Relaxed structures from a DFT study of a vacancy of C in SiC (P63mc)

They can include metastable forms and reference structures, such as a clean host or a free molecule. Learned potentials proposed many of the starting structures, and made any amorphous part.

A periodic cell (C79Si80), relaxed in HSE06:
159
Lattice="-6.1558 10.6622 0 7.6948 -2.6655 -10.0772 -12.3116 -5.3311 0" pbc="T T T"
Si -3.097 -5.35 -10.057
Si -0.006 -5.333 -10.074
Si -7.694 -2.665 -10.075
Si -1.551 -2.675 -10.076
Si 6.163 -0.023 -10.075
Si -7.721 2.659 -10.057
Si 1.539 2.666 -10.075
Si 3.063 5.349 -10.074
Si 1.345 7.886 -10.025
C -6.082 -5.426 -8.179
C -3.032 -5.308 -8.175
C -7.688 -2.661 -8.185
C -4.615 -2.674 -8.189
C -1.535 -2.657 -8.187
C 1.535 -2.659 -8.191
C 4.571 -2.66 -8.223
C -6.16 0.007 -8.188
C -3.083 -0.006 -8.189
C 0.009 0.007 -8.188
C 3.096 0.004 -8.188
C -9.277 0.112 -8.178
C -7.651 2.694 -8.174
C -4.608 2.666 -8.188
C -1.541 2.656 -8.191
C 1.551 2.68 -8.187
C -6.132 5.346 -8.186
C -3.078 5.329 -8.196
C -0.017 5.289 -8.221
Si 0 7.108 -7.786
Si -6.132 -3.588 -7.554
Si -3.068 -3.542 -7.551
Si 0.005 -3.544 -7.557
Si -7.71 -0.85 -7.554
Si -4.624 -0.894 -7.559
Si -1.534 -0.883 -7.56
Si 1.55 -0.884 -7.559
Si 4.635 -0.902 -7.563
Si -3.076 1.772 -7.56
Si 0.008 1.786 -7.559
Si 3.084 1.781 -7.557
Si -4.607 4.444 -7.558
Si -1.548 4.435 -7.566
Si 1.538 4.465 -7.562
Si -3.088 7.102 -7.565
Si -4.451 -6.299 -7.47
Si -6.14 1.781 -7.548
Si -9.218 1.96 -7.468
Si -7.654 4.467 -7.55
C -12.259 1.807 -5.781
C -7.691 -6.213 -5.666
C -9.233 -3.553 -5.66
C -6.153 -3.557 -5.663
C -3.072 -3.548 -5.66
C -10.764 -0.888 -5.665
C -7.696 -0.884 -5.663
C -4.62 -0.89 -5.666
C -1.537 -0.885 -5.666
C 1.543 -0.886 -5.663
C -6.144 1.781 -5.655
C -3.072 1.78 -5.665
C 0.004 1.781 -5.664
C -4.608 4.446 -5.663
C -7.682 4.45 -5.653
C -1.532 4.451 -5.674
C -6.148 7.113 -5.663
C -3.066 7.109 -5.673
C -9.204 1.786 -5.604
C -10.752 4.461 -5.607
Si 0.015 5.353 -5.084
Si -1.512 7.998 -5.084
Si -9.236 -5.328 -5.031
Si -6.154 -5.327 -5.03
Si -10.771 -2.668 -5.031
Si -7.694 -2.665 -5.042
Si -4.616 -2.666 -5.04
Si -1.535 -2.662 -5.043
Si -9.228 0 -5.029
Si -6.156 0.002 -5.04
Si -3.08 0 -5.047
Si 0.002 0.003 -5.042
Si -10.758 2.673 -5.033
Si -7.671 2.676 -5.013
Si -4.607 2.67 -5.036
Si -1.534 2.673 -5.046
Si -9.216 5.344 -5.017
Si -6.143 5.338 -5.034
Si -3.07 5.335 -5.04
Si -4.605 7.998 -5.044
C -7.7 -2.668 -3.151
C -4.624 -2.669 -3.153
C -12.312 0.009 -3.176
C -6.164 -0.002 -3.154
C -3.091 -0.004 -3.162
C -0.014 -0.008 -3.153
C -13.842 2.661 -3.176
C -1.54 2.669 -3.159
C -7.702 7.989 -3.158
C -4.613 7.995 -3.157
C -9.251 -5.329 -3.131
C -10.779 -2.681 -3.131
C -9.239 -0.008 -3.142
C -10.779 2.661 -3.145
C -7.688 2.669 -3.132
C -4.614 2.669 -3.148
C -12.322 5.331 -3.142
C -9.232 5.33 -3.138
C -6.15 5.333 -3.145
C -3.077 5.331 -3.148
Si -10.81 -4.464 -2.476
Si -7.706 -4.443 -2.511
Si -12.315 -1.774 -2.527
Si -9.24 -1.786 -2.51
Si -6.162 -1.779 -2.521
Si -3.085 -1.781 -2.529
Si -13.848 0.89 -2.529
Si -10.778 0.885 -2.52
Si -7.7 0.885 -2.516
Si -4.628 0.889 -2.529
Si -1.556 0.887 -2.54
Si -15.387 3.551 -2.526
Si -12.316 3.552 -2.52
Si -9.237 3.55 -2.515
Si -6.15 3.557 -2.509
Si -3.073 3.554 -2.514
Si -10.779 6.217 -2.518
Si -7.694 6.213 -2.52
Si -4.613 6.224 -2.513
Si -6.163 8.873 -2.538
C -1.599 0.889 -0.662
C -6.184 8.834 -0.66
C -12.317 -1.784 -0.626
C -9.248 -1.796 -0.617
C -6.165 -1.779 -0.627
C -13.852 0.888 -0.629
C -10.782 0.88 -0.624
C -7.709 0.883 -0.623
C -4.649 0.892 -0.64
C -9.243 3.543 -0.622
C -15.396 3.553 -0.625
C -12.32 3.551 -0.624
C -6.155 3.554 -0.617
C -3.072 3.551 -0.613
C -13.874 6.218 -0.617
C -10.784 6.214 -0.624
C -7.707 6.191 -0.634
C -4.617 6.227 -0.612
C -9.246 8.878 -0.635
C -10.864 -4.495 -0.527
Si -12.318 -0.007 -0.002
Si -6.172 -0.001 -0.003
Si -3.124 0.003 -0.029
Si -13.858 2.665 -0.001
Si -10.782 2.657 -0.001
Si -7.698 2.663 0
Si -4.617 2.665 0
Si -12.325 5.328 0.001
Si -9.245 5.317 -0.003
Si -10.783 7.991 -0.007
Si -7.715 7.956 -0.026

A periodic cell (C79Si80, charge +1, net moment 1 μB), relaxed in HSE06:
159
Lattice="-6.1558 10.6622 0 7.6948 -2.6655 -10.0772 -12.3116 -5.3311 0" pbc="T T T"
Si -6.158 -5.328 -10.074
Si -0.019 -5.343 -10.061
Si -7.692 -2.668 -10.073
Si 1.538 -2.658 -10.07
Si -7.704 2.66 -10.072
Si -4.636 2.655 -10.061
Si -1.532 2.66 -10.07
Si -3.086 5.327 -10.069
C -6.152 -5.324 -8.178
C -3.078 -5.333 -8.189
C -7.686 -2.667 -8.177
C -4.609 -2.661 -8.189
C -1.532 -2.663 -8.192
C 1.543 -2.664 -8.188
C 4.617 -2.67 -8.203
C -9.234 0 -8.188
C -6.158 0.001 -8.188
C -3.073 0.005 -8.192
C 0.003 0.001 -8.192
C 3.08 0 -8.189
C -10.773 2.666 -8.189
C -7.697 2.665 -8.182
C -4.621 2.664 -8.18
C -1.535 2.668 -8.188
C 1.542 2.666 -8.189
C -6.159 5.328 -8.18
C -3.076 5.333 -8.188
C -0.006 5.335 -8.204
Si -4.616 -6.22 -7.557
Si -3.067 -3.555 -7.577
Si 0.006 -3.554 -7.56
Si -7.696 -0.888 -7.556
Si -4.613 -0.879 -7.577
Si -1.533 -0.885 -7.564
Si 1.542 -0.886 -7.558
Si 4.618 -0.888 -7.562
Si -9.236 1.776 -7.556
Si -6.159 1.775 -7.55
Si -3.075 1.782 -7.56
Si 0.005 1.778 -7.558
Si 3.082 1.777 -7.556
Si -7.698 4.441 -7.55
Si -4.617 4.443 -7.554
Si -1.536 4.445 -7.558
Si 1.537 4.444 -7.564
Si -3.075 7.11 -7.558
Si 0 7.109 -7.564
Si -6.139 -3.545 -7.547
C -7.687 -6.212 -5.664
C -9.221 -3.553 -5.66
C -3.044 -3.558 -5.676
C -10.772 -0.887 -5.667
C -7.691 -0.888 -5.66
C -4.603 -0.858 -5.676
C -1.532 -0.885 -5.668
C 1.543 -0.887 -5.664
C -12.31 1.78 -5.667
C -9.233 1.777 -5.661
C -6.155 1.774 -5.653
C -3.071 1.79 -5.669
C 0.006 1.779 -5.664
C -10.77 4.446 -5.66
C -7.698 4.444 -5.653
C -4.616 4.444 -5.661
C -1.535 4.447 -5.664
C -6.141 7.107 -5.669
C -3.071 7.111 -5.664
C -6.111 -3.528 -5.609
Si -1.512 -2.663 -5.057
Si -4.528 -2.614 -5.094
Si -3.061 0.023 -5.057
Si -9.231 -5.331 -5.04
Si -6.147 -5.329 -5.036
Si -10.767 -2.663 -5.042
Si -7.688 -2.659 -5.035
Si -12.31 0.003 -5.041
Si -9.235 0 -5.042
Si -6.155 -0.005 -5.041
Si 0.007 0.004 -5.043
Si -13.846 2.668 -5.041
Si -10.773 2.666 -5.041
Si -7.696 2.665 -5.037
Si -4.615 2.667 -5.039
Si -1.532 2.673 -5.042
Si -9.238 5.335 -5.041
Si -6.154 5.332 -5.039
Si -3.075 5.333 -5.039
Si -4.608 7.998 -5.041
C -9.244 -5.338 -3.15
C -10.775 -2.667 -3.151
C -12.311 0.002 -3.151
C -9.232 -0.005 -3.15
C -3.077 0.018 -3.17
C -0.002 0 -3.153
C -13.854 2.663 -3.15
C -10.776 2.669 -3.15
C -4.621 2.659 -3.15
C -1.539 2.669 -3.152
C -3.082 5.328 -3.15
C -7.68 7.988 -3.17
C -4.618 7.992 -3.152
C -7.71 -2.685 -3.148
C -6.129 -0.058 -3.147
C -7.697 2.664 -3.148
C -12.336 5.326 -3.148
C -6.164 5.33 -3.15
C -9.27 5.383 -3.147
Si -3.033 -1.75 -2.599
Si -7.719 -4.457 -2.51
Si -10.776 -4.444 -2.519
Si -12.313 -1.775 -2.519
Si -9.247 -1.776 -2.512
Si -6.214 -1.828 -2.454
Si -13.853 0.885 -2.519
Si -10.773 0.889 -2.519
Si -7.695 0.873 -2.515
Si -4.617 0.885 -2.518
Si -1.528 0.897 -2.518
Si -15.394 3.549 -2.517
Si -12.318 3.54 -2.512
Si -9.247 3.561 -2.514
Si -6.157 3.553 -2.518
Si -3.08 3.552 -2.518
Si -10.846 6.193 -2.454
Si -7.698 6.221 -2.518
Si -4.62 6.217 -2.517
Si -6.146 8.891 -2.519
C -9.263 8.869 -0.686
C -10.777 -4.445 -0.624
C -12.314 -1.778 -0.624
C -9.238 -1.78 -0.622
C -6.169 -1.783 -0.595
C -13.852 0.887 -0.623
C -10.772 0.889 -0.625
C -7.694 0.886 -0.626
C -4.621 0.888 -0.629
C -1.543 0.887 -0.626
C -15.395 3.552 -0.623
C -12.316 3.551 -0.621
C -9.235 3.556 -0.626
C -6.156 3.553 -0.626
C -3.079 3.553 -0.622
C -13.859 6.215 -0.619
C -10.784 6.211 -0.595
C -7.697 6.216 -0.629
C -4.616 6.217 -0.621
C -6.162 8.884 -0.628
Si -10.778 -2.669 -0.001
Si -12.312 0 -0.005
Si -9.234 -0.001 -0.002
Si -3.086 -0.002 -0.019
Si -0.003 -0.001 0.001
Si -13.857 2.662 0
Si -10.773 2.666 -0.002
Si -7.693 2.666 -0.003
Si -4.617 2.667 0
Si -6.154 5.329 0
Si -7.702 7.991 -0.02
Si -4.621 7.994 0

A periodic cell (C79Si80, charge -2), relaxed in HSE06:
159
Lattice="-6.1558 10.6622 0 7.6948 -2.6655 -10.0772 -12.3116 -5.3311 0" pbc="T T T"
Si -7.687 -2.677 -10.071
Si -4.616 -2.666 -10.074
Si 4.673 -2.685 -10.052
Si -6.175 0.01 -10.074
Si -3.084 0.001 -10.075
Si 3.101 -0.013 -10.073
Si -7.703 2.687 -10.069
Si -4.626 2.672 -10.071
Si -1.538 2.657 -10.073
Si -3.07 5.328 -10.074
Si 0.012 5.316 -10.073
Si 3.064 5.322 -10.07
Si -6.115 -5.368 -10.049
Si -10.629 2.583 -10.029
C -6.098 -5.371 -8.167
C -3.038 -5.254 -8.195
C -7.693 -2.659 -8.185
C 1.571 -2.667 -8.191
C 4.699 -2.696 -8.169
C -4.621 -2.65 -8.186
C -1.52 -2.638 -8.191
C -9.302 0.035 -8.215
C -6.187 0.019 -8.19
C -3.093 -0.002 -8.186
C 0.011 -0.003 -8.191
C 3.112 -0.017 -8.184
C -1.562 2.636 -8.185
C 1.54 2.641 -8.191
C -7.776 2.712 -8.213
C -4.651 2.668 -8.182
C -6.146 5.35 -8.193
C -3.078 5.322 -8.186
C -0.038 5.254 -8.191
Si -9.758 2.078 -7.783
Si -6.144 -3.569 -7.555
Si -3.067 -3.523 -7.564
Si 0.015 -3.544 -7.564
Si -4.647 -0.874 -7.558
Si -1.537 -0.876 -7.561
Si 1.56 -0.892 -7.563
Si 4.672 -0.918 -7.551
Si -7.759 -0.833 -7.577
Si -6.254 1.806 -7.574
Si -3.108 1.771 -7.557
Si -0.002 1.771 -7.562
Si 3.088 1.769 -7.564
Si -4.626 4.447 -7.561
Si -1.551 4.413 -7.558
Si 1.534 4.44 -7.581
Si -7.704 4.457 -7.579
Si -3.03 7.1 -7.556
Si -4.484 -6.276 -7.497
Si 0.13 7.015 -7.492
C -7.684 -6.225 -5.656
C -9.236 -3.552 -5.669
C -6.166 -3.538 -5.66
C -3.082 -3.536 -5.667
C -10.789 -0.885 -5.678
C -7.72 -0.864 -5.675
C -4.63 -0.876 -5.66
C -1.541 -0.881 -5.666
C 1.544 -0.889 -5.67
C -9.306 1.823 -5.705
C -6.189 1.791 -5.672
C -3.093 1.776 -5.659
C -0.004 1.775 -5.667
C -4.624 4.445 -5.663
C -1.549 4.428 -5.657
C -7.707 4.463 -5.673
C -6.156 7.114 -5.668
C -3.079 7.102 -5.662
C -12.347 1.758 -5.592
C -10.778 4.488 -5.595
Si -7.706 -2.641 -5.053
Si -6.179 0.017 -5.052
Si -9.266 0.059 -5.089
Si -7.76 2.672 -5.086
Si 1.536 2.679 -5.054
Si -9.223 -5.332 -5.048
Si -6.155 -5.313 -5.024
Si -4.623 -2.657 -5.042
Si -1.544 -2.662 -5.048
Si -3.082 0.002 -5.035
Si 0.004 0 -5.045
Si -10.793 2.681 -5.023
Si -4.641 2.665 -5.046
Si -1.545 2.655 -5.033
Si -9.239 5.349 -5.026
Si -6.168 5.332 -5.047
Si -3.08 5.324 -5.038
Si -0.012 5.324 -5.023
Si -4.613 7.993 -5.047
Si -1.546 7.988 -5.021
C -9.227 -5.331 -3.166
C -10.772 -2.654 -3.171
C -7.698 -2.654 -3.16
C -9.241 0.016 -3.169
C -6.155 0.007 -3.155
C 0.014 -0.009 -3.163
C -7.705 2.673 -3.166
C -4.616 2.661 -3.15
C -6.155 5.329 -3.155
C -7.699 7.991 -3.166
C -4.609 7.988 -3.166
C -4.618 -2.662 -3.149
C -12.314 -0.01 -3.133
C -3.065 -0.003 -3.141
C -1.532 2.649 -3.139
C -13.861 2.67 -3.132
C -10.788 2.677 -3.124
C -12.32 5.341 -3.135
C -9.229 5.339 -3.135
C -3.073 5.321 -3.148
Si -10.758 -4.431 -2.542
Si -7.699 -4.432 -2.518
Si -12.307 -1.782 -2.511
Si -9.236 -1.76 -2.534
Si -6.157 -1.771 -2.524
Si -3.073 -1.782 -2.516
Si -13.851 0.889 -2.512
Si -10.775 0.895 -2.518
Si -7.701 0.898 -2.534
Si -4.607 0.884 -2.514
Si -1.509 0.868 -2.49
Si -6.161 3.549 -2.528
Si -3.069 3.542 -2.51
Si -15.396 3.56 -2.512
Si -12.322 3.562 -2.505
Si -9.239 3.555 -2.517
Si -10.775 6.221 -2.513
Si -7.69 6.218 -2.514
Si -4.613 6.213 -2.52
Si -6.153 8.868 -2.539
C -10.731 -4.413 -0.688
C -6.154 8.831 -0.685
C -12.301 -1.778 -0.619
C -9.224 -1.763 -0.635
C -6.146 -1.776 -0.629
C -1.469 0.848 -0.579
C -13.849 0.891 -0.619
C -10.77 0.89 -0.62
C -7.68 0.89 -0.631
C -4.582 0.874 -0.616
C -9.232 3.548 -0.619
C -6.142 3.541 -0.628
C -3.049 3.532 -0.613
C -15.402 3.563 -0.624
C -12.32 3.559 -0.612
C -13.844 6.229 -0.631
C -10.771 6.216 -0.617
C -7.69 6.202 -0.622
C -4.605 6.199 -0.634
C -9.223 8.872 -0.623
Si -10.758 -2.663 0
Si -7.691 -2.66 -0.004
Si -9.224 0.007 -0.003
Si -6.135 -0.001 -0.003
Si -7.686 2.663 -0.003
Si -6.144 5.32 -0.001

A periodic cell (C79Si80, charge +2), relaxed in HSE06:
159
Lattice="-6.1558 10.6622 0 7.6948 -2.6655 -10.0772 -12.3116 -5.3311 0" pbc="T T T"
Si -0.011 -5.341 -10.07
Si 1.543 -2.65 -10.07
Si 4.615 -2.65 -10.07
Si 0.005 0.002 -10.075
Si 3.08 0.007 -10.075
Si -10.772 2.665 -10.074
Si -7.701 2.662 -10.075
Si -4.631 2.661 -10.07
Si -1.523 2.661 -10.07
Si 1.546 2.663 -10.074
Si -3.077 5.332 -10.065
Si 0.013 5.321 -10.069
C -6.155 -5.333 -8.187
C -3.076 -5.332 -8.187
C -7.695 -2.665 -8.187
C -4.616 -2.665 -8.186
C -1.537 -2.665 -8.186
C 1.54 -2.667 -8.189
C 4.617 -2.667 -8.189
C -9.234 0.001 -8.189
C -6.156 0.002 -8.187
C -3.076 0.001 -8.186
C 0.001 0 -8.189
C 3.078 0 -8.188
C -10.773 2.665 -8.188
C -7.694 2.666 -8.187
C -4.615 2.668 -8.189
C -1.54 2.667 -8.189
C 1.54 2.666 -8.188
C -6.153 5.332 -8.189
C -3.077 5.331 -8.191
C -0.002 5.332 -8.189
Si -4.616 -6.224 -7.562
Si -6.162 -3.557 -7.583
Si -3.071 -3.558 -7.582
Si 0.003 -3.554 -7.558
Si -7.698 -0.886 -7.562
Si -4.617 -0.881 -7.583
Si -1.535 -0.886 -7.561
Si 1.54 -0.887 -7.557
Si 4.615 -0.889 -7.559
Si -9.234 1.776 -7.558
Si -6.157 1.78 -7.559
Si -3.077 1.779 -7.558
Si 0.003 1.777 -7.557
Si 3.076 1.776 -7.558
Si -7.693 4.44 -7.559
Si -4.616 4.443 -7.555
Si -1.537 4.443 -7.555
Si 1.54 4.442 -7.557
Si -3.077 7.109 -7.555
Si 0.001 7.108 -7.557
C -7.693 -6.218 -5.663
C -9.231 -3.554 -5.662
C -6.161 -3.557 -5.652
C -3.071 -3.557 -5.652
C -10.773 -0.888 -5.663
C -7.695 -0.887 -5.664
C -4.616 -0.882 -5.652
C -1.537 -0.888 -5.664
C 1.54 -0.888 -5.663
C -12.312 1.777 -5.663
C -9.233 1.778 -5.663
C -6.154 1.777 -5.662
C -3.078 1.776 -5.663
C 0.001 1.777 -5.663
C -10.772 4.441 -5.664
C -7.694 4.444 -5.662
C -4.616 4.443 -5.663
C -1.54 4.442 -5.663
C -6.157 7.108 -5.663
C -3.078 7.108 -5.663
Si -4.617 -2.666 -5.233
Si -6.154 -5.346 -5.05
Si -7.707 -2.657 -5.05
Si -1.526 -2.657 -5.049
Si -9.239 0.002 -5.043
Si -6.169 0.007 -5.05
Si -3.064 0.007 -5.049
Si 0.006 0.003 -5.042
Si 3.078 0 -5.04
Si -10.774 2.659 -5.043
Si -7.696 2.665 -5.044
Si -4.615 2.668 -5.039
Si -1.536 2.667 -5.041
Si 1.539 2.667 -5.042
Si -9.234 5.316 -5.049
Si -6.153 5.331 -5.039
Si -3.077 5.332 -5.039
Si -0.001 5.33 -5.04
Si -4.615 7.998 -5.041
Si -1.539 7.995 -5.041
C -9.232 -5.33 -3.15
C -10.767 -2.668 -3.151
C -7.679 -2.674 -3.158
C -12.312 -0.001 -3.15
C -9.231 0 -3.151
C -6.14 -0.006 -3.158
C -3.093 -0.008 -3.158
C -0.001 -0.001 -3.151
C -13.851 2.671 -3.151
C -10.772 2.667 -3.151
C -7.691 2.668 -3.152
C -4.615 2.666 -3.15
C -1.541 2.662 -3.151
C -12.311 5.349 -3.158
C -9.232 5.347 -3.158
C -6.156 5.332 -3.15
C -3.077 5.333 -3.15
C -7.71 7.987 -3.158
C -4.621 7.995 -3.151
Si -10.771 -4.442 -2.517
Si -7.705 -4.449 -2.51
Si -12.31 -1.777 -2.519
Si -9.244 -1.769 -2.513
Si -6.246 -1.724 -2.476
Si -2.986 -1.724 -2.476
Si -13.85 0.888 -2.519
Si -10.776 0.886 -2.519
Si -7.707 0.894 -2.512
Si -4.616 0.902 -2.51
Si -1.525 0.895 -2.513
Si -12.311 3.541 -2.513
Si -9.236 3.54 -2.512
Si -15.391 3.554 -2.517
Si -6.152 3.556 -2.516
Si -3.076 3.558 -2.517
Si -10.772 6.114 -2.476
Si -7.683 6.213 -2.51
Si -4.614 6.219 -2.517
Si -6.144 8.893 -2.512
C -10.774 -4.444 -0.623
C -12.31 -1.778 -0.624
C -9.231 -1.778 -0.624
C -6.15 -1.78 -0.627
C -13.849 0.89 -0.624
C -10.771 0.889 -0.624
C -7.693 0.888 -0.624
C -4.616 0.892 -0.624
C -1.54 0.887 -0.624
C -15.39 3.554 -0.624
C -12.311 3.557 -0.624
C -9.233 3.556 -0.624
C -6.155 3.554 -0.624
C -3.076 3.555 -0.624
C -13.853 6.218 -0.624
C -10.772 6.226 -0.627
C -7.692 6.218 -0.624
C -4.616 6.22 -0.623
C -9.239 8.882 -0.627
C -6.158 8.884 -0.624
Si -10.774 -2.668 -0.003
Si -12.312 0 -0.01
Si -9.234 0.001 0
Si -13.854 2.665 -0.003
Si -10.772 2.665 0
Si -1.539 2.668 -0.003
Si -3.077 5.332 -0.004
Si -4.615 7.994 0.001

A periodic cell (C79Si80, charge +1, net moment 1 μB), relaxed in HSE06:
159
Lattice="-6.1558 10.6622 0 7.6948 -2.6655 -10.0772 -12.3116 -5.3311 0" pbc="T T T"
Si -3.088 -5.335 -10.075
Si -7.703 2.658 -10.075
C -6.12 -5.383 -8.187
C -3.056 -5.328 -8.188
C -7.693 -2.665 -8.188
C -4.616 -2.67 -8.19
C -1.536 -2.665 -8.189
C 1.54 -2.663 -8.191
C 4.602 -2.657 -8.209
C -6.158 0.003 -8.189
C -3.08 -0.002 -8.19
C 0.004 0.002 -8.189
C 3.087 0.002 -8.189
C -9.26 0.056 -8.187
C -7.68 2.682 -8.187
C -4.615 2.667 -8.189
C -1.538 2.663 -8.191
C 1.545 2.672 -8.188
C -6.146 5.337 -8.188
C -3.077 5.331 -8.193
C 0.001 5.313 -8.209
Si -6.143 -3.562 -7.552
Si 0.004 -3.55 -7.557
Si -3.073 -3.542 -7.552
Si -7.694 -0.874 -7.552
Si -4.618 -0.89 -7.557
Si -1.537 -0.886 -7.559
Si 1.543 -0.887 -7.558
Si 4.619 -0.89 -7.555
Si -6.142 1.775 -7.55
Si -3.077 1.774 -7.558
Si 0.003 1.779 -7.558
Si 3.079 1.777 -7.556
Si -4.613 4.443 -7.557
Si -1.549 4.436 -7.559
Si 1.54 4.445 -7.555
Si -3.088 7.101 -7.559
Si -0.044 7.082 -7.638
Si -4.546 -6.195 -7.493
Si -9.175 1.825 -7.492
Si -7.671 4.456 -7.549
C -7.694 -6.215 -5.664
C -9.233 -3.554 -5.661
C -6.154 -3.556 -5.663
C -3.076 -3.553 -5.662
C -10.768 -0.89 -5.663
C -7.695 -0.887 -5.663
C -4.619 -0.89 -5.665
C -1.539 -0.888 -5.665
C 1.541 -0.888 -5.663
C -12.283 1.793 -5.725
C -6.151 1.779 -5.66
C -3.076 1.778 -5.665
C 0.002 1.778 -5.664
C -7.688 4.446 -5.658
C -4.612 4.444 -5.663
C -1.535 4.447 -5.669
C -6.152 7.11 -5.663
C -3.071 7.108 -5.669
C -9.221 1.781 -5.633
C -10.764 4.45 -5.634
Si 0.008 5.334 -5.058
Si -1.532 8.002 -5.058
Si -6.163 -5.325 -5.029
Si -7.696 -2.666 -5.039
Si -4.616 -2.665 -5.038
Si -1.536 -2.664 -5.042
Si -9.231 -0.01 -5.028
Si -6.155 0 -5.037
Si -3.079 0 -5.045
Si 0 0 -5.046
Si 3.073 0.003 -5.035
Si -10.765 2.669 -5.03
Si -7.676 2.675 -5.022
Si -4.611 2.668 -5.037
Si -1.537 2.667 -5.044
Si 1.539 2.66 -5.035
Si -9.217 5.34 -5.024
Si -6.146 5.335 -5.036
Si -3.074 5.332 -5.039
Si -4.612 7.998 -5.043
C -7.697 -2.667 -3.15
C -4.62 -2.668 -3.151
C -12.311 0.006 -3.165
C -6.16 -0.002 -3.151
C -3.085 -0.003 -3.156
C -0.008 -0.005 -3.152
C -13.845 2.662 -3.165
C -1.54 2.668 -3.155
C -7.699 7.992 -3.154
C -4.614 7.995 -3.154
C -9.242 -5.331 -3.139
C -10.776 -2.674 -3.14
C -9.236 -0.005 -3.145
C -10.776 2.663 -3.15
C -7.693 2.666 -3.142
C -4.616 2.667 -3.149
C -12.317 5.33 -3.146
C -9.234 5.329 -3.145
C -6.153 5.331 -3.147
C -3.077 5.331 -3.149
Si -10.791 -4.453 -2.509
Si -7.7 -4.442 -2.515
Si -12.314 -1.775 -2.526
Si -9.236 -1.783 -2.515
Si -6.159 -1.778 -2.52
Si -3.083 -1.78 -2.526
Si -13.85 0.888 -2.525
Si -10.775 0.886 -2.519
Si -7.696 0.886 -2.517
Si -4.624 0.889 -2.524
Si -1.55 0.889 -2.542
Si -15.388 3.551 -2.525
Si -12.314 3.553 -2.519
Si -9.234 3.552 -2.516
Si -6.153 3.555 -2.514
Si -3.078 3.554 -2.518
Si -10.776 6.219 -2.518
Si -7.694 6.215 -2.52
Si -4.616 6.22 -2.517
Si -6.16 8.875 -2.54
C -10.818 -4.469 -0.572
C -12.315 -1.779 -0.627
C -9.242 -1.788 -0.621
C -6.161 -1.779 -0.626
C -13.851 0.888 -0.628
C -10.777 0.884 -0.625
C -7.701 0.885 -0.624
C -4.631 0.89 -0.631
C -1.573 0.892 -0.641
C -9.238 3.548 -0.624
C -15.392 3.552 -0.626
C -12.316 3.552 -0.625
C -6.156 3.553 -0.621
C -3.076 3.552 -0.619
C -13.864 6.218 -0.621
C -10.779 6.216 -0.625
C -7.701 6.206 -0.629
C -4.617 6.222 -0.618
C -9.24 8.881 -0.63
C -6.169 8.854 -0.64
Si -0.09 -0.052 -0.058
Si -7.697 -2.667 0.001
Si -12.314 -0.001 -0.003
Si -9.239 -0.004 -0.001
Si -6.164 -0.002 -0.003
Si -3.105 -0.002 -0.02
Si -13.851 2.664 -0.003
Si -10.776 2.662 -0.001
Si -7.697 2.663 -0.001
Si -4.618 2.665 -0.001
Si -1.536 2.662 -0.005
Si -12.318 5.328 -0.002
Si -9.241 5.324 -0.003
Si -6.157 5.329 0
Si -3.077 5.331 -0.002
Si -10.78 7.992 -0.006
Si -7.71 7.974 -0.019
Si -4.617 8 -0.005
